Relaxed structures: amorphous SiO2/HfO2 with an oxide layer of 50% Mo and 50% Sr

Each slab has the added oxide between SiO2 below and HfO2 above. Learned potentials melted, quenched and relaxed it. DFT then relaxed only its middle, for up to 12 steps.

A slab (Hf24Mo4O112Si24Sr4), relaxed in r2SCAN:
168
Lattice="10.5 0 0 0 10.5 0 0 0 30" pbc="T T F"
O 1.002 2.716 5.344
O 2.104 0.169 5.407
O 2.278 7.878 5.366
O 9.487 4.816 5.462
O 1.642 5.239 5.473
O 3.65 2.209 5.609
O 10.461 9.365 5.669
Si 0.465 4.179 5.886
Si 1.547 9.244 5.948
Si 2.14 1.703 5.959
O 7.857 9.764 6.015
O 6.905 5.936 6.11
O 4.192 6.049 6.051
Si 2.596 6.413 6.071
O 9.032 7.354 6.052
O 5.622 3.816 6.208
Si 8.516 5.862 6.323
O 6.033 1.217 6.381
Si 9.152 8.893 6.481
Si 4.952 2.414 6.557
Si 5.515 5.344 6.724
Si 6.982 0.121 7.083
O 0.287 3.91 7.477
O 2.01 1.713 7.595
O 2.138 6.531 7.626
O 1.738 9.137 7.551
O 8.753 5.523 7.887
O 6.092 9.52 7.913
O 8.085 0.843 8.067
O 4.447 2.524 8.108
O 9.304 9.105 8.116
O 5.449 5.414 8.36
Si 2.284 7.912 8.448
O 3.814 0.083 8.475
Si 3.244 1.565 8.637
Si 9.769 4.477 8.577
O 3.886 8.082 8.697
Si 4.805 9.402 8.884
Si 9.13 10.466 8.961
O 10.455 0.867 9.18
O 8.869 3.406 9.405
O 1.278 7.858 9.645
O 0.142 5.36 9.752
Si 5.217 5.047 9.976
O 2.414 1.502 10.087
O 5.478 9.371 10.333
O 6.779 4.737 10.435
O 8.794 9.822 10.434
Si 0.913 0.983 10.483
O 4.259 3.897 10.49
Si 0.767 6.634 10.564
Si 7.831 3.568 10.668
O 4.737 6.418 10.792
O 7.13 2.126 11.04
O 0.776 10.036 11.261
O 10.126 7.511 11.361
Si 9.919 9.124 11.398
O 0.264 2.071 11.513
O 2.102 6.364 11.46
O 8.805 4.015 11.927
Si 3.649 6.793 11.948
Si 5.171 9.411 11.899
O 5.114 0.534 12.187
O 3.888 8.454 12.209
Si 6.351 1.62 12.402
Sr 3.691 3.598 12.818
O 6.464 8.866 12.78
Mo 10.216 3.23 12.859
O 9.214 9.302 12.868
O 1.245 3.943 13.198
O 7.446 0.742 13.289
O 5.942 2.836 13.323
O 3.81 6.062 13.358
Si 7.713 9.661 13.426
O 9.643 2.213 14.105
O 0.564 0.108 14.28
O 9.556 4.762 14.409
O 3.589 1.479 14.836
O 0.472 7.882 14.794
O 8.085 9.276 14.959
Mo 10.162 9.399 15.025
Sr 7.436 2.833 15.274
Sr 2.833 7.08 15.367
O 1.468 5.064 15.825
O 2.412 9.621 15.923
Mo 10.255 4.897 16.023
O 6.993 5.101 15.989
Mo 3.499 0.441 16.206
Sr 7.225 7.562 16.523
O 5.018 10.06 16.61
O 10.014 9.825 16.741
O 9.734 3.323 16.759
O 5.072 3.384 16.753
Si 5.679 4.885 16.849
O 4.766 6.25 16.797
O 9.596 6.378 16.811
O 3.281 1.211 17.899
O 8.519 1.268 18.521
O 5.966 4.879 18.524
O 3.361 8.221 18.544
O 8.533 8.204 18.543
O 0.608 4.787 18.612
O 5.893 8.212 18.598
O 0.526 1.234 18.652
O 5.7 1.215 18.746
O 8.616 4.75 18.742
O 3.437 4.759 18.703
O 0.552 8.222 18.706
Hf 4.555 2.982 18.792
Hf 9.778 9.995 18.84
Hf 9.731 2.975 18.902
Hf 4.655 9.886 18.855
Hf 4.46 6.539 18.972
Hf 9.782 6.5 18.99
Hf 7.196 1.238 20.116
O 3.03 2.803 20.126
Hf 1.931 4.724 20.109
Hf 1.933 8.271 20.116
O 3.072 10.116 20.143
Hf 1.805 1.217 20.161
Hf 7.227 4.753 20.189
Hf 7.218 8.242 20.167
O 8.317 9.998 20.327
O 8.296 2.95 20.415
O 3.012 6.525 20.405
O 5.748 3.115 20.498
O 8.323 6.53 20.462
O 0.519 3.015 20.585
O 0.541 6.462 20.616
O 5.767 6.48 20.581
O 5.777 9.908 20.576
O 0.52 9.985 20.589
O 1.666 1.247 22.265
O 6.913 1.243 22.253
O 1.669 4.744 22.272
O 6.916 4.75 22.256
O 1.666 8.24 22.265
O 6.914 8.241 22.26
O 4.386 1.235 22.454
O 9.641 1.245 22.455
O 4.391 4.738 22.462
O 9.643 4.742 22.459
O 4.39 8.236 22.46
O 9.641 8.243 22.453
Hf 5.502 2.987 22.737
Hf 5.508 6.488 22.748
Hf 0.257 9.992 22.745
Hf 5.503 9.988 22.743
Hf 0.259 2.993 22.754
Hf 0.26 6.493 22.75
Hf 8.169 1.242 23.839
Hf 8.169 4.742 23.842
Hf 8.172 8.242 23.842
Hf 2.922 1.234 23.85
Hf 2.925 4.735 23.855
Hf 2.922 8.234 23.851
O 1.63 2.987 24.229
O 6.877 2.994 24.205
O 1.63 6.494 24.227
O 6.879 6.493 24.221
O 1.63 9.992 24.217
O 6.878 9.998 24.211
O 4.073 2.982 24.273
O 9.317 2.991 24.275
O 4.073 6.484 24.278
O 9.319 6.494 24.269
O 4.073 9.984 24.275
O 9.319 9.992 24.268

A slab (Hf24Mo4O112Si24Sr4), relaxed in r2SCAN:
168
Lattice="10.5 0 0 0 10.5 0 0 0 30" pbc="T T F"
O 3.56 4.599 5.216
O 1.228 3.155 5.419
O 5.62 2.829 5.543
O 6.222 5.467 5.471
O 1.014 5.761 5.569
O 0.452 0.403 5.814
O 6.392 0.08 5.927
Si 5.069 4.354 5.863
Si 2.032 4.522 5.868
O 8.871 6.285 5.884
O 6.923 8.059 5.992
O 0.21 8.219 6.074
Si 7.275 6.494 6.225
Si 0.953 1.858 6.38
Si 10.4 6.647 6.37
Si 6.131 1.59 6.495
Si 10.399 9.663 6.747
Si 7.186 9.444 6.806
O 8.786 9.761 6.917
O 2.431 1.623 6.99
O 7.603 1.926 7.054
O 10.278 2.245 7.434
O 4.848 4.446 7.47
O 2.263 4.556 7.48
O 5.017 1.381 7.648
O 8.531 4.134 7.81
O 7.056 6.276 7.817
Si 8.781 2.547 7.941
O 0.083 6.417 7.981
Si 3.51 1.493 8.182
O 0.661 9.747 8.192
O 6.623 9.384 8.341
Si 3.548 4.322 8.439
Si 7.683 5.137 8.748
O 3.064 0.186 8.991
O 3.448 2.837 9.086
O 8.858 1.907 9.447
Si 1.618 10.022 9.437
O 3.541 5.471 9.53
Si 10.343 6.46 9.546
O 6.583 4.417 9.655
O 8.786 5.73 9.945
O 10.086 7.914 10.197
O 2.142 8.686 10.164
Sr 5.477 9.423 10.298
O 0.65 0.433 10.363
O 0.534 2.97 10.391
O 0.818 5.552 10.401
Si 10.098 1.671 10.509
O 5.361 7.133 10.582
Si 4.184 6.139 10.871
Si 6.177 4.232 11.216
O 6.289 2.658 11.449
Si 0.772 4.218 11.403
O 4.738 4.78 11.682
Si 2.475 8.303 11.74
Si 8.728 5.492 11.768
O 2.977 6.763 11.756
Si 10.008 8.172 11.818
O 9.384 1.454 11.949
O 9.77 4.358 12.091
O 7.249 5.069 12.098
O 9.079 9.402 12.197
O 3.553 9.307 12.299
O 6.957 0.346 12.393
O 1.907 4.077 12.433
O 9.184 6.886 12.38
O 0.977 8.315 12.46
Si 8.577 0.319 12.767
Si 6.227 1.788 12.812
O 4.792 1.712 13.435
O 7.351 2.404 13.857
Sr 3.474 3.849 14.028
O 8.788 0.383 14.386
Sr 4.086 10.013 14.489
O 6.409 6.759 14.725
O 2.429 1.247 14.844
O 3.17 6.317 15.078
O 6.251 0.306 15.479
Mo 7.452 1.473 15.539
O 2.095 8.744 15.858
Sr 10.058 9.488 16.229
O 6.648 3.053 16.282
O 2.698 3.371 16.405
Mo 6.407 7.216 16.353
Mo 2.581 1.644 16.544
Mo 2.805 7.258 16.467
O 4.756 8.051 16.459
O 7.695 8.373 16.46
O 4.146 0.789 16.929
O 8.467 0.951 16.889
O 5.1 5.359 16.864
O 7.635 5.561 16.89
Si 6.434 4.45 17.046
O 1.031 0.815 17.099
O 1.362 6.367 17.069
O 3.27 7.216 18.51
O 6.405 4.315 18.676
O 9.827 4.489 18.733
O 6.378 6.955 18.723
O 6.335 9.74 18.736
O 9.855 9.714 18.677
O 6.364 1.696 18.824
O 2.741 1.879 18.79
O 9.776 6.994 18.81
O 2.823 4.697 18.887
O 2.8 9.838 18.85
Hf 4.618 0.417 19.035
O 9.801 1.703 19.008
Hf 0.978 5.642 19.028
Hf 8.081 0.458 19.104
Hf 4.599 5.672 19.094
Hf 8.184 5.714 19.104
Hf 1.052 0.482 19.195
Hf 2.823 3.167 20.331
Hf 2.874 8.381 20.267
Hf 6.348 8.357 20.269
Hf 9.841 8.366 20.294
Hf 6.346 2.992 20.352
Hf 9.817 3.126 20.356
O 4.664 4.206 20.514
O 8.052 4.239 20.532
O 4.614 9.458 20.539
O 8.107 9.477 20.525
O 1.046 4.22 20.557
O 1.195 6.929 20.615
O 1.061 9.45 20.595
O 4.569 1.671 20.721
O 4.591 6.92 20.724
O 1.134 1.72 20.819
O 8.028 1.672 20.797
O 8.07 6.945 20.751
O 2.838 2.825 22.438
O 6.34 2.828 22.435
O 9.832 2.831 22.439
O 2.854 8.074 22.431
O 6.347 8.077 22.431
O 9.84 8.079 22.437
O 2.843 0.299 22.627
O 6.347 0.302 22.626
O 9.845 0.301 22.629
O 2.846 5.547 22.63
O 6.346 5.549 22.633
O 9.846 5.553 22.64
Hf 1.094 1.415 22.92
Hf 4.594 1.416 22.915
Hf 8.094 1.42 22.918
Hf 1.099 6.662 22.92
Hf 4.598 6.665 22.917
Hf 8.095 6.668 22.923
Hf 2.844 4.078 24.023
Hf 6.343 4.079 24.023
Hf 9.842 4.08 24.027
Hf 2.848 9.327 24.016
Hf 6.347 9.33 24.015
Hf 9.845 9.331 24.02
O 1.088 2.783 24.393
O 4.593 2.785 24.39
O 8.087 2.786 24.396
O 4.592 5.228 24.448
O 1.103 8.033 24.387
O 4.602 8.036 24.388
O 8.092 8.038 24.395
O 1.096 10.474 24.446
O 4.595 10.478 24.44
O 8.098 10.48 24.443
O 1.098 5.225 24.453
O 8.093 5.229 24.452

A slab (Hf24Mo4O112Si24Sr4), relaxed in r2SCAN:
168
Lattice="10.5 0 0 0 10.5 0 0 0 30" pbc="T T F"
O 8.038 7.598 5.27
O 9.515 9.741 5.293
O 1.297 8.131 5.356
O 1.598 0.231 5.52
O 1.614 5.299 5.473
O 8.597 4.931 5.656
O 6.602 9.758 5.749
O 2.584 2.646 5.77
Si 8.099 9.102 5.9
Si 0.568 9.525 5.853
O 4.185 0.449 6.231
Si 8.619 6.443 6.234
Si 1.216 6.733 6.196
O 0.085 3.268 6.268
Si 1.607 3.85 6.278
Si 2.69 1.112 6.353
O 10.165 6.702 6.636
Si 9.147 3.828 6.731
O 7.977 2.748 6.897
Si 5.559 10.349 6.889
O 2.138 6.81 7.531
O 8.351 9.051 7.512
O 0.426 9.484 7.48
O 6.371 1.012 7.636
O 7.773 6.522 7.607
O 2.039 4.202 7.796
O 2.243 1.185 7.922
O 9.152 0.88 8.097
Si 7.746 1.691 8.093
O 5.19 9.317 8.121
O 9.245 4.48 8.24
Si 9.56 9.828 8.267
Si 2.451 5.575 8.544
Si 8.066 5.465 8.787
O 4.051 5.562 8.79
O 6.657 4.666 8.867
Si 2.607 1.115 9.486
O 4.146 0.671 9.65
O 7.513 2.049 9.665
Si 5.301 5.038 9.658
Si 4.972 9.774 9.678
O 9.673 9.437 9.804
O 1.536 5.68 9.87
O 8.54 6.188 10.126
O 2.365 2.523 10.258
O 1.776 10.489 10.313
O 6.331 10.25 10.443
O 4.897 3.7 10.459
O 4.221 8.58 10.483
O 5.701 6.183 10.72
Si 7.116 1.101 10.931
Si 9.362 9.651 11.374
Si 1.374 5.748 11.481
O 8.452 0.475 11.63
Si 8.824 6.686 11.636
O 8.676 8.28 11.839
Si 2.337 2.774 11.874
O 10.358 6.178 11.941
O 2.501 6.863 11.889
Si 3.637 8.037 11.918
Si 1.676 10.375 11.944
O 6.314 2.068 11.976
Si 5.208 3.274 11.992
O 1.679 4.251 12.097
O 0.221 9.756 12.238
Si 5.947 6.154 12.333
O 1.65 1.42 12.498
O 2.869 9.386 12.519
O 3.809 2.715 12.57
O 7.571 6.192 12.562
O 5.55 4.638 12.819
O 4.908 7.384 12.764
O 6.361 2.639 15.026
O 1.025 6.383 15.024
O 6.664 10.228 14.981
O 1.173 10.344 15.006
O 1.427 2.775 15.058
O 6.252 6.502 15.055
Mo 5.908 1.105 15.719
Mo 0.677 1.356 15.721
O 4.141 0.991 15.999
O 9.401 1.447 15.97
O 9.189 5.862 16.382
O 3.913 7.044 16.388
Mo 0.376 6.296 16.582
Mo 5.599 6.632 16.612
Sr 8.095 3.575 16.698
Sr 2.853 9.369 16.697
Sr 3.202 3.301 16.941
Sr 8.434 9.661 16.942
O 0.691 8.025 17.248
O 1.449 1.247 17.346
O 6.712 1.179 17.336
O 1.186 4.835 17.342
O 5.928 4.903 17.267
O 6.417 8.109 17.333
O 4.893 2.928 19.018
O 10.14 10.01 19.013
O 10.178 2.957 19.061
O 7.437 3.09 19.101
O 10.155 6.405 19.087
O 4.906 6.536 19.079
O 2.186 9.848 19.1
O 4.929 9.982 19.061
O 2.209 3.013 19.175
O 7.392 6.439 19.241
O 2.143 6.502 19.238
O 7.458 9.924 19.177
Hf 0.852 1.224 19.434
Hf 6.102 1.215 19.434
Hf 0.84 8.183 19.442
Hf 0.873 4.712 19.497
Hf 6.091 4.754 19.451
Hf 6.124 8.229 19.499
Hf 8.77 2.982 20.649
Hf 3.52 9.957 20.646
Hf 3.549 2.963 20.678
Hf 8.77 6.439 20.673
Hf 3.518 6.502 20.67
Hf 8.801 9.975 20.68
O 4.65 1.215 20.892
O 9.9 1.223 20.893
O 4.639 4.721 20.86
O 9.899 4.693 20.928
O 4.649 8.245 20.926
O 9.892 8.221 20.86
O 2.112 1.192 21.06
O 7.362 1.249 21.061
O 2.13 4.71 21.132
O 7.364 4.694 21.13
O 2.112 8.244 21.125
O 7.382 8.23 21.135
O 3.265 2.97 22.792
O 8.517 2.97 22.796
O 3.267 6.47 22.788
O 8.519 6.469 22.794
O 3.267 9.971 22.79
O 8.518 9.97 22.794
O 0.737 2.971 22.986
O 5.987 2.968 22.986
O 0.738 6.471 22.985
O 5.991 6.469 22.985
O 0.739 9.97 22.982
O 5.989 9.97 22.986
Hf 1.853 1.222 23.273
Hf 7.105 1.22 23.278
Hf 1.853 4.722 23.273
Hf 7.104 4.718 23.276
Hf 1.854 8.22 23.271
Hf 7.105 8.22 23.276
Hf 4.516 2.968 24.377
Hf 9.767 2.969 24.38
Hf 4.518 6.469 24.373
Hf 9.768 6.47 24.378
Hf 4.517 9.968 24.376
Hf 9.77 9.969 24.377
O 3.222 1.222 24.748
O 3.221 4.724 24.747
O 3.223 8.223 24.746
O 0.415 1.218 24.8
O 5.664 1.219 24.803
O 8.474 1.222 24.753
O 0.415 4.72 24.801
O 5.662 4.718 24.798
O 8.472 4.721 24.752
O 0.416 8.22 24.799
O 5.664 8.218 24.799
O 8.473 8.223 24.751

A slab (Hf24Mo4O112Si24Sr4), relaxed in r2SCAN:
168
Lattice="10.5 0 0 0 10.5 0 0 0 30" pbc="T T F"
O 3.55 8.438 5.224
O 6.117 7.909 5.285
O 0.806 8.001 5.418
O 8.722 7.001 5.457
O 2.307 5.9 5.665
Si 2.321 7.546 5.846
O 5.354 0.035 5.883
O 6.654 5.325 5.926
Si 4.986 8.916 5.911
Si 7.18 6.887 6.016
O 6.625 2.439 6.288
Si 10.06 7.42 6.322
Si 6.469 0.862 6.808
O 7.717 10.283 6.752
O 0.992 3.598 6.859
Si 6.401 3.985 6.869
Si 1.484 5.181 6.914
O 0.138 6.085 7.083
O 4.889 4.062 7.438
O 9.618 8.591 7.374
O 7.299 7.582 7.502
O 2.421 7.739 7.461
O 4.834 8.659 7.517
Si 8.091 9.01 7.739
O 7.447 4.266 8.068
O 2.571 5.163 8.139
Si 1.266 2.675 8.194
O 0.709 1.144 8.306
Si 3.432 8.661 8.311
O 2.777 10.134 8.304
O 6.251 1.048 8.433
O 2.889 2.609 8.385
Si 3.678 4.028 8.505
O 7.956 9.64 9.245
Si 1.637 0.225 9.271
O 0.404 3.386 9.366
Si 7.425 0.693 9.587
O 8.781 1.62 9.572
Si 7.244 4.208 9.697
O 3.484 8.134 9.832
O 6.225 2.986 9.957
O 3.978 4.289 10.047
O 0.741 9.676 10.128
O 2.353 1.179 10.344
Si 9.705 2.792 10.283
O 8.68 4.046 10.413
O 6.567 5.418 10.6
O 5.86 8.687 10.684
O 10.308 7.266 10.815
O 6.83 0.874 11.105
O 2.237 5.952 11.096
Si 4.377 8.606 11.13
Sr 7.747 7.622 11.203
Si 6.005 2.253 11.409
Si 3.187 4.694 11.404
Si 0.323 8.747 11.362
Si 3.199 0.949 11.689
O 10.367 2.329 11.678
O 3.706 9.954 11.717
O 4.484 1.922 11.789
Si 0.921 6.488 11.872
O 2.245 3.539 11.99
Si 6.053 4.992 12.171
O 9.638 9.406 12.279
O 6.516 3.437 12.414
O 4.451 5.029 12.37
O 1.395 8.059 12.378
O 4.172 7.652 12.482
Si 1.127 2.602 12.704
O 2.061 1.185 12.832
O 0.279 5.452 12.829
O 6.77 6.127 13.05
O 7.424 8.779 13.555
Si 9.025 8.976 13.759
O 9.246 7.363 14.139
O 0.679 2.795 14.2
Mo 3.862 7.862 14.284
O 7.674 1.997 14.542
O 3.494 9.487 14.709
O 2.53 6.972 14.841
Mo 7.388 7.06 14.757
O 3.113 4.433 15.033
O 9.608 9.827 14.99
Sr 10.462 4.914 15.102
Sr 1.413 0.633 15.212
O 5.405 7.282 15.172
O 7.917 5.557 15.38
O 3.238 1.984 16.246
Mo 7.736 2.252 16.216
O 7.662 8.094 16.22
O 9.247 3.057 16.536
Mo 3.075 3.686 16.55
O 6.358 3.344 16.689
O 7.597 0.557 16.99
Hf 9.134 9.498 17.026
O 1.364 4.019 17.182
O 0.192 0.255 17.361
O 10.325 7.976 17.546
O 4.266 4.57 17.656
Sr 5.898 7.488 17.937
Hf 5.955 3.804 18.673
O 7.833 9.281 18.742
O 5.032 9.511 18.746
O 4.997 1.97 18.849
O 7.048 5.524 18.829
O 2.347 2.204 18.92
O 7.482 2.34 18.923
O 2.319 9.193 18.86
Hf 1.172 0.456 19.102
O 1.756 5.787 19.14
Hf 6.306 0.446 19.178
Hf 0.983 3.782 19.235
Hf 0.885 7.688 19.201
O 10.446 1.947 19.772
O 9.656 4.304 19.909
O 4.495 7.244 20.003
O 10.49 9.562 19.987
O 9.704 7.154 20.183
O 4.58 4.104 20.278
Hf 3.744 9.176 20.349
Hf 8.244 5.732 20.411
Hf 3.713 2.13 20.46
Hf 8.662 2.447 20.477
Hf 3.322 5.754 20.499
Hf 8.673 8.982 20.521
O 4.931 0.427 20.802
O 7.714 0.466 20.828
O 2.346 0.463 20.89
O 2.085 3.897 20.94
O 7.347 3.955 21.017
O 7.322 7.495 20.991
O 2.157 7.558 20.989
O 3.358 2.226 22.605
O 8.607 2.223 22.604
O 3.359 5.715 22.604
O 8.607 5.72 22.603
O 3.361 9.216 22.599
O 8.613 9.217 22.603
O 0.828 2.218 22.794
O 6.079 2.22 22.798
O 0.829 5.717 22.795
O 6.08 5.718 22.8
O 0.833 9.219 22.802
O 6.084 9.217 22.792
Hf 1.945 0.47 23.084
Hf 7.197 0.47 23.08
Hf 1.948 3.969 23.086
Hf 7.197 3.969 23.086
Hf 1.948 7.467 23.082
Hf 7.2 7.467 23.085
Hf 4.61 2.218 24.19
Hf 9.859 2.219 24.188
Hf 4.611 5.716 24.191
Hf 9.861 5.718 24.189
Hf 4.613 9.216 24.183
Hf 9.86 9.217 24.191
O 0.504 0.47 24.613
O 3.314 0.471 24.555
O 5.755 0.465 24.605
O 8.561 0.472 24.556
O 0.508 3.966 24.612
O 3.315 3.975 24.564
O 5.759 3.965 24.615
O 8.566 3.975 24.561
O 0.51 7.466 24.611
O 3.317 7.469 24.554
O 5.76 7.47 24.612
O 8.568 7.47 24.561

A slab (Hf24Mo4O112Si24Sr4), relaxed in r2SCAN:
168
Lattice="10.5 0 0 0 10.5 0 0 0 30" pbc="T T F"
O 10.174 3.996 5.264
O 0.719 6.55 5.332
O 10.313 9.225 5.425
O 7.575 3.194 5.566
O 2.319 4.42 5.643
O 6.128 1.006 5.742
O 9.475 1.37 5.655
O 4.923 3.544 5.917
Si 0.816 5 5.896
Si 9.132 2.937 5.973
Si 0.765 8.012 6.036
O 2.261 8.677 6.096
Si 6.217 2.586 6.243
O 4.152 6.164 6.185
Si 10.264 0.127 6.309
O 5.412 8.695 6.319
Si 3.755 4.588 6.415
O 3.888 0.28 6.495
O 1.303 0.606 6.525
Si 5.433 10.312 6.636
Si 2.505 10.096 6.898
Si 4.936 7.294 7.061
O 0.504 5.069 7.495
O 6.242 6.45 7.508
O 9.269 3.171 7.577
O 0.287 7.834 7.58
O 9.679 10.195 7.772
O 6.409 2.52 7.868
O 8.171 8.088 7.93
O 3.454 4.271 7.979
O 6.099 10.469 8.119
Si 9.619 8.668 8.33
Si 9.75 4.507 8.362
O 4.032 7.667 8.366
O 8.523 5.543 8.488
Si 7.463 6.754 8.501
O 2.544 9.824 8.49
Si 6.594 1.3 8.93
O 3.696 1.855 9.146
Si 3.421 3.462 9.372
Si 3.329 8.732 9.38
O 8.123 1.236 9.565
O 10.082 4.254 9.913
O 6.85 7.059 9.935
O 9.827 8.441 9.888
O 1.945 3.377 9.994
O 4.272 9.775 10.181
Si 4.269 0.879 10.316
O 5.801 1.363 10.339
O 4.497 4.194 10.351
O 2.374 8.006 10.467
Si 0.574 3.379 10.832
Si 8.845 1.186 11.033
O 10.308 1.931 11.017
Si 9.427 8.588 11.434
Si 6.683 7.335 11.524
O 8.962 10.143 11.607
O 3.494 1.224 11.717
Si 4.988 4.591 11.868
O 5.827 5.983 11.984
O 8.334 7.521 11.992
Si 1.86 7.962 12.009
O 6.051 8.685 11.991
O 7.913 1.774 12.216
O 0.964 4.079 12.239
O 0.312 8.377 12.229
O 5.924 3.415 12.441
O 2 6.486 12.558
O 3.629 4.524 12.753
O 2.703 9.064 12.883
Si 7.383 3.086 13.049
Si 2.106 4.943 13.066
O 8.414 4.241 13.162
Mo 3.238 0.287 13.304
Sr 7.038 9.934 13.726
O 4.702 0.292 14.187
O 2.106 1.173 14.178
O 7.065 2.352 14.539
O 5.407 7.819 14.492
O 1.658 4.862 14.583
Sr 9.76 5.403 14.604
O 4.858 5.156 15.496
O 7.503 6.244 15.486
O 8.461 8.975 15.467
Mo 5.737 6.644 15.678
O 1.733 9.611 16.092
Mo 7.67 2.503 16.289
O 9.062 3.55 16.26
O 3.457 7.311 16.415
O 8.136 0.895 16.687
Sr 2.764 4.759 16.662
Hf 8.368 7.707 16.787
O 10.113 6.785 16.856
Mo 2.891 8.837 17.105
O 4.195 10.107 17.112
O 6.319 3.072 17.318
O 6.156 7.461 17.329
Sr 10.477 0.186 17.979
O 1.491 8.506 18.411
O 1.369 2.151 18.594
O 9.069 8.452 18.621
O 1.356 5.191 18.662
O 9.182 2.152 18.796
O 4.069 5.205 18.841
O 4.029 1.879 18.856
O 9.308 5.231 18.946
Hf 0.081 6.859 18.907
Hf 5.025 0.014 19.016
O 6.516 5.278 18.972
O 3.898 8.556 18.955
Hf 0.098 3.567 19.244
Hf 5.432 3.459 19.265
Hf 5.424 6.995 19.331
O 6.458 1.339 19.426
O 6.394 9.058 19.438
O 1.553 0.002 20.263
Hf 2.565 1.797 20.269
Hf 8.105 1.834 20.41
Hf 7.947 5.248 20.431
Hf 2.71 5.257 20.384
Hf 8.094 8.654 20.425
Hf 2.523 8.773 20.442
O 1.517 6.995 20.483
O 6.85 3.501 20.67
O 1.52 3.558 20.715
O 6.85 6.986 20.743
O 9.383 7.03 20.801
O 4.071 10.474 20.8
O 8.946 10.482 20.802
O 4.077 3.54 20.857
O 9.358 3.534 20.928
O 4.075 6.92 20.897
O 2.898 1.759 22.53
O 8.148 1.762 22.534
O 2.889 5.245 22.532
O 8.139 5.246 22.534
O 2.896 8.749 22.531
O 8.148 8.749 22.532
O 0.172 1.751 22.724
O 5.423 1.755 22.727
O 0.166 5.248 22.729
O 5.415 5.254 22.733
O 0.172 8.746 22.721
O 5.418 8.75 22.728
Hf 4.308 0.004 23.016
Hf 4.302 3.502 23.019
Hf 9.549 3.498 23.02
Hf 4.302 7.001 23.02
Hf 9.554 6.997 23.017
Hf 9.559 10.498 23.014
Hf 1.639 1.75 24.112
Hf 6.89 1.754 24.117
Hf 1.634 5.246 24.116
Hf 6.886 5.251 24.12
Hf 1.638 8.746 24.112
Hf 6.888 8.751 24.114
O 2.93 0.003 24.481
O 5.742 0.002 24.542
O 8.181 0.003 24.481
O 0.484 3.498 24.546
O 2.926 3.5 24.49
O 5.735 3.502 24.548
O 8.176 3.502 24.495
O 0.487 6.999 24.544
O 2.926 6.999 24.487
O 5.737 7.006 24.55
O 8.178 6.999 24.485
O 0.491 10.496 24.539
